Relaxed surfaces of Ag2GeO3 (P212121)

Miller indices refer to the conventional cell with roughly a = 4.7 Å, b = 7.0 Å, c = 10.5 Å. A slab's termination, or an adsorbate's site, needn't be the most stable one. Unless it was free, the lattice is the bulk crystal's, which may come from another functional.

A (011) slab (16 Ag, 8 Ge and 24 O atoms), relaxed in r2SCAN:
48
Lattice="4.6527 0 0 0 12.6704 0 0 0 26.0148" pbc="T T F"
Ag 0.234 0.451 7.946
Ag 4.289 7.719 7.874
O 4.387 9.766 7.983
O 0.412 3.267 8.087
O 3.589 5.797 8.184
Ag 2.032 2.232 8.853
Ge 4.449 4.566 9.031
O 1.387 11.501 9.279
Ag 2.155 7.315 9.399
O 3.394 0.782 9.61
Ge 0.262 10.14 9.564
O 0.967 5.377 10.149
O 3.334 3.804 10.234
Ge 2.575 12.138 10.426
O 0.952 8.843 10.542
O 3.714 10.816 10.715
Ag 0.167 1.751 11.13
Ge 2.157 4.65 11.264
Ag 4.213 7.366 11.476
O 1.865 0.034 11.898
O 1.352 3.405 12.198
O 2.881 5.856 12.265
Ag 2.188 9.224 12.384
Ag 0.432 11.461 12.881
Ag 2.759 2.026 13.134
Ag 4.514 4.262 13.631
O 0.554 7.631 13.75
O 3.678 10.082 13.817
O 4.192 0.782 14.117
Ag 1.886 6.12 14.539
Ge 4.483 8.836 14.751
Ag 2.493 11.735 14.884
O 1.387 2.67 15.299
O 3.279 4.643 15.473
Ge 0.249 1.348 15.588
O 1.008 9.682 15.781
O 3.293 8.11 15.866
O 1.068 0.034 16.405
Ge 2.588 3.346 16.451
Ag 4.482 6.171 16.616
O 3.713 1.985 16.736
Ge 2.123 8.921 16.983
Ag 4.359 11.255 17.162
O 1.262 7.689 17.831
O 2.738 10.22 17.928
O 2.06 3.72 18.032
Ag 2.56 0.365 18.069
Ag 1.963 5.767 18.141

A (011) slab (16 Ag, 8 Ge and 24 O atoms), relaxed in r2SCAN:
48
Lattice="4.6527 0 0 0 12.6704 0 0 0 26.9985" pbc="T T F"
Ag 2.107 9.063 7.807
Ag 0.68 11.617 8.061
O 0.554 7.659 8.339
O 3.772 10.079 8.652
O 4.053 0.538 8.88
Ag 1.802 6.094 9.141
Ge 4.51 8.738 9.529
O 1.311 2.549 9.694
O 3.166 4.712 9.968
Ag 2.592 11.829 10.017
Ge 0.143 1.348 10.217
O 3.35 7.84 10.502
O 1.057 9.48 10.62
Ge 2.405 3.392 10.8
O 0.922 0.13 11.261
O 3.619 2.163 11.285
Ag 0.025 5.601 11.38
Ge 2.199 8.569 11.665
Ag 4.293 11.259 12.13
O 1.622 3.947 12.257
O 1.375 7.237 12.432
O 2.998 9.659 12.725
Ag 2.261 0.618 12.986
Ag 0.357 2.733 13.497
Ag 2.684 5.79 13.502
Ag 4.587 7.904 14.013
O 0.672 11.533 14.273
O 3.701 1.285 14.567
O 3.948 4.575 14.742
Ag 1.966 9.934 14.868
Ge 4.525 12.624 15.334
Ag 2.351 2.922 15.618
O 1.293 6.359 15.713
O 3.248 8.393 15.738
Ge 0.078 5.13 16.199
O 3.383 11.712 16.379
O 1.024 0.683 16.497
Ge 2.469 7.174 16.782
O 0.84 3.811 17.03
Ag 0.266 9.363 16.982
O 3.637 5.974 17.304
Ge 2.184 12.455 17.47
Ag 4.128 2.428 17.857
O 1.727 7.984 18.119
O 1.446 11.114 18.347
O 2.881 0.863 18.66
Ag 3.006 9.576 18.937
Ag 4.433 12.129 19.192

A (120) slab (32 Ag, 16 Ge and 48 O atoms), relaxed in r2SCAN:
96
Lattice="10.5697 0 0 0 11.6367 0 0 0 25.975" pbc="T T F"
O 5.019 11.515 7.579
O 9.908 3.253 7.949
O 2.217 3.454 8.163
O 4.576 8.401 8.295
O 9.924 8.564 8.301
O 0.607 5.9 8.374
Ag 2.746 7.037 8.644
Ge 4.496 10.099 8.605
Ag 2.387 1.249 8.745
Ge 0.665 4.092 8.691
O 8.246 6.225 8.725
Ag 6.393 7.285 8.746
Ag 1.16 9.571 8.684
Ge 5.946 0.622 8.941
Ag 7.858 3.852 8.906
Ge 9.807 6.934 8.917
O 7.459 1.388 8.97
Ag 3.936 4.294 8.954
Ag 9.932 1.409 9.078
Ag 8.045 9.55 9.144
O 2.923 10.633 9.205
O 5.758 4.963 9.726
O 5.898 10.573 9.708
O 4.699 1.63 9.761
O 0.614 3.908 10.452
O 10.023 7.05 10.722
O 2.302 7.307 10.987
O 10.112 0.537 11.102
Ag 9.333 4.499 11.287
Ag 2.464 4.94 11.329
O 0.7 9.598 11.345
Ag 1.349 1.702 11.404
Ge 6.036 4.74 11.424
Ge 4.626 1.921 11.531
Ag 8.127 1.855 11.482
O 8.397 9.882 11.491
Ag 7.689 7.636 11.561
Ge 0.765 7.824 11.618
Ag 2.914 10.83 11.598
Ag 4.031 8.137 11.827
O 6.02 2.999 11.877
Ge 9.913 10.623 11.859
O 3.157 2.724 11.98
O 7.522 5.385 12.05
Ag 6.647 11.002 12.054
O 4.698 5.498 12.337
O 4.833 0.422 12.369
O 5.838 8.759 12.662
O 0.553 7.509 13.313
O 10.118 4.209 13.606
O 9.983 10.77 13.638
Ag 1.362 5.266 13.921
O 2.237 10.883 13.925
O 8.442 1.907 13.995
O 0.736 1.631 14.098
Ge 4.628 5.644 14.116
Ag 9.316 8.131 14.147
Ge 9.911 2.71 14.444
Ag 8.199 5.438 14.377
Ge 6.049 8.444 14.357
Ag 2.404 8.631 14.414
Ag 2.842 2.776 14.493
O 3.112 6.386 14.484
Ag 6.634 2.929 14.571
O 5.985 6.669 14.63
Ag 7.749 11.328 14.646
Ge 0.751 11.527 14.55
Ag 4.048 0.132 14.688
O 4.827 4.094 14.873
O 7.587 8.96 14.988
O 4.739 9.218 15.253
O 5.898 0.723 15.523
O 9.983 3.001 16.214
O 0.473 11.304 16.249
O 0.613 5.695 16.267
O 8.207 5.634 16.77
Ag 2.761 6.718 16.831
Ag 4.647 3.222 16.897
Ag 9.221 0.337 17.021
O 2.174 3.243 17.005
Ge 0.661 4.009 17.034
Ag 2.573 0.779 17.069
Ge 4.522 9.334 17.058
Ag 7.672 3.382 17.229
Ag 1.108 8.982 17.229
O 2.961 10.043 17.25
Ge 5.95 0.539 17.284
Ag 6.445 6.697 17.29
Ag 8.031 9.231 17.331
Ge 9.781 6.169 17.37
O 5.892 10.368 17.601
O 4.639 7.704 17.674
O 9.861 7.867 17.68
O 7.501 1.177 17.812
O 4.623 1.378 18.026
O 10.304 4.753 18.396

A (010) slab (16 Ag, 8 Ge and 24 O atoms), relaxed in r2SCAN:
48
Lattice="4.6527 0 0 0 10.5697 0 0 0 29.8252" pbc="T T F"
O 4.31 4.348 7.267
Ag 2.64 3.226 7.79
Ge 0.299 4.58 8.844
O 1.491 5.868 8.97
Ag 4.127 1.307 9.18
O 1.045 2.986 9.24
O 3.803 4.811 10.2
Ge 2.548 6.08 10.376
O 3.308 7.642 10.357
Ag 1.997 9.269 10.525
O 0.661 0.31 10.807
Ag 2.357 2.579 10.904
O 1.739 5.776 11.891
Ag 0.14 7.637 12.054
Ag 0.466 4.078 12.333
Ge 4.612 0.637 12.362
O 3.839 2.207 12.443
O 3.462 9.898 12.694
O 1.149 0.629 13.686
Ag 2.763 6.583 13.944
O 1.429 8.325 13.902
Ge 2.271 9.848 14.018
Ag 2.413 2.863 14.199
O 3.937 4.815 14.282
O 3.042 10.1 15.543
Ag 4.566 8.148 15.626
Ge 0.055 4.563 15.808
Ag 4.216 1.298 15.881
O 0.897 3.04 15.923
O 1.177 5.914 16.139
O 3.517 4.613 17.131
O 3.14 7.492 17.382
Ge 2.367 5.922 17.463
Ag 1.861 9.363 17.493
Ag 2.186 2.353 17.771
O 0.587 0.491 17.934
Ag 4.623 7.864 18.922
O 1.665 5.594 19.018
Ag 0.329 3.984 19.3
Ge 4.431 0.795 19.449
O 3.671 2.357 19.469
O 3.176 10.096 19.625
Ag 2.852 6.591 20.646
O 1.281 8.271 20.585
O 0.836 0.584 20.855
Ge 2.027 9.865 20.981
Ag 4.339 8.511 22.035
O 2.669 9.633 22.558
